Relaxed crystal structures

Be2NbN3 (C2/c), relaxed in r2SCAN:
{"group": "C2/c", "cell": {"a": 9.157, "b": 5.179, "c": 5.828, "beta": 122.98}, "sites": [["Nb", "4e", 0, 0.0922, 0.25], ["Be", "8f", 0.1518, 0.5852, 0.2008], ["N", "4e", 0, 0.4623, 0.25], ["N", "8f", 0.1664, 0.9111, 0.1882]]}

Be6Nb2VN9 (Cm), relaxed in r2SCAN:
{"group": "Cm", "cell": {"a": 5.229, "b": 8.892, "c": 7.347, "beta": 104.26}, "sites": [["V", "2a", 0, 0, 0], ["Nb", "2a", 0.4833, 0, 0.3006], ["Nb", "2a", 0.2474, 0, 0.6629], ["Be", "4b", 0.0423, 0.3156, 0.0028], ["Be", "4b", 0.4722, 0.3242, 0.3329], ["Be", "4b", 0.2522, 0.3288, 0.6613], ["N", "2a", 0.3319, 0, 0.9498], ["N", "4b", 0.3259, 0.3329, 0.9114], ["N", "2a", 0.086, 0, 0.2576], ["N", "4b", 0.1366, 0.3175, 0.2433], ["N", "2a", 0.578, 0, 0.5793], ["N", "4b", 0.5452, 0.3244, 0.5815]]}

Be6Nb2VN9 (P1), relaxed in r2SCAN:
{"group": "P1", "cell": {"a": 5.211, "b": 5.168, "c": 7.397, "alpha": 76.56, "beta": 95.42, "gamma": 119.76}, "sites": [["V", "1a", 0, 0, 0], ["Nb", "1a", 0.3486, 0.2701, 0.288], ["Nb", "1a", 0.6739, 0.1383, 0.6435], ["Be", "1a", 0.3348, 0.6962, 0.0108], ["Be", "1a", 0.6964, 0.353, 0.0094], ["Be", "1a", 0.6734, 0.9061, 0.336], ["Be", "1a", 0.0187, 0.5803, 0.3378], ["Be", "1a", 0.0017, 0.7896, 0.665], ["Be", "1a", 0.3414, 0.4934, 0.6015], ["N", "1a", 0.6707, 0.0456, 0.9242], ["N", "1a", 0.0114, 0.7045, 0.922], ["N", "1a", 0.3452, 0.3485, 0.9856], ["N", "1a", 0.9683, 0.8955, 0.2506], ["N", "1a", 0.3495, 0.6478, 0.2557], ["N", "1a", 0.7166, 0.2687, 0.2783], ["N", "1a", 0.3079, 0.159, 0.5771], ["N", "1a", 0.6768, 0.7973, 0.5857], ["N", "1a", 0.0353, 0.5186, 0.5848]]}

Be6Nb2VN9 (P1), relaxed in r2SCAN:
{"group": "P1", "cell": {"a": 5.191, "b": 5.135, "c": 7.555, "alpha": 76.86, "beta": 94.5, "gamma": 119.57}, "sites": [["Nb", "1a", 0.995, 0.995, 0.995], ["Nb", "1a", 0.3624, 0.2563, 0.2973], ["V", "1a", 0.6633, 0.1217, 0.6534], ["Be", "1a", 0.3306, 0.6815, -0.0385], ["Be", "1a", 0.6889, 0.3419, 0.0064], ["Be", "1a", 0.6876, 0.9112, 0.3448], ["Be", "1a", 0.0079, 0.5572, 0.3416], ["Be", "1a", -0.0062, 0.7693, 0.6668], ["Be", "1a", 0.3375, 0.4989, 0.5591], ["N", "1a", 0.6398, 0.0336, 0.9119], ["N", "1a", 0.0103, 0.6774, 0.9123], ["N", "1a", 0.3638, 0.3667, 0.9941], ["N", "1a", 0.9758, 0.8845, 0.2602], ["N", "1a", 0.3558, 0.6192, 0.3087], ["N", "1a", 0.728, 0.2661, 0.2566], ["N", "1a", 0.3244, 0.1376, 0.5822], ["N", "1a", 0.6771, 0.8138, 0.5942], ["N", "1a", -0.0028, 0.4735, 0.5908]]}

Be7Nb2MoN10 (Cm), relaxed in r2SCAN:
{"group": "Cm", "cell": {"a": 5.239, "b": 15.09, "c": 4.678, "beta": 90.21}, "sites": [["Nb", "4b", 0, 0.1928, 0], ["Mo", "2a", 0.3275, 0, 0.496], ["Be", "2a", -0.0268, 0, 0.0062], ["Be", "4b", 0.0094, 0.4056, 0.0054], ["Be", "4b", 0.3441, 0.1991, 0.5021], ["Be", "4b", 0.3234, 0.4026, 0.5097], ["N", "2a", 0.3247, 0, 0.8928], ["N", "4b", 0.3567, 0.1917, 0.8757], ["N", "4b", 0.3167, 0.4086, 0.8795], ["N", "2a", 0.9865, 0, 0.3816], ["N", "4b", -0.0001, 0.1981, 0.4108], ["N", "4b", 0.0019, 0.3981, 0.38]]}

Be2NbN3 (Pbcn), relaxed in r2SCAN:
{"group": "Pbcn", "cell": {"a": 7.676, "b": 5.192, "c": 5.772}, "sites": [["Nb", "4c", 0, 0.0877, 0.25], ["Be", "8d", 0.1466, 0.5791, 0.0532], ["N", "4c", 0, 0.4615, 0.25], ["N", "8d", 0.166, 0.9077, 0.0428]]}

Be2NbN3 (P6122), relaxed in r2SCAN:
{"group": "P6_122", "cell": {"a": 5.254, "c": 14.428}, "sites": [["Nb", "6a", 0.3496, 0, 0], ["Be", "12c", 0.0186, 0.3268, 0.979], ["N", "6a", 0.7174, 0, 0], ["N", "12c", 0.3451, 0.3695, 0.0186]]}
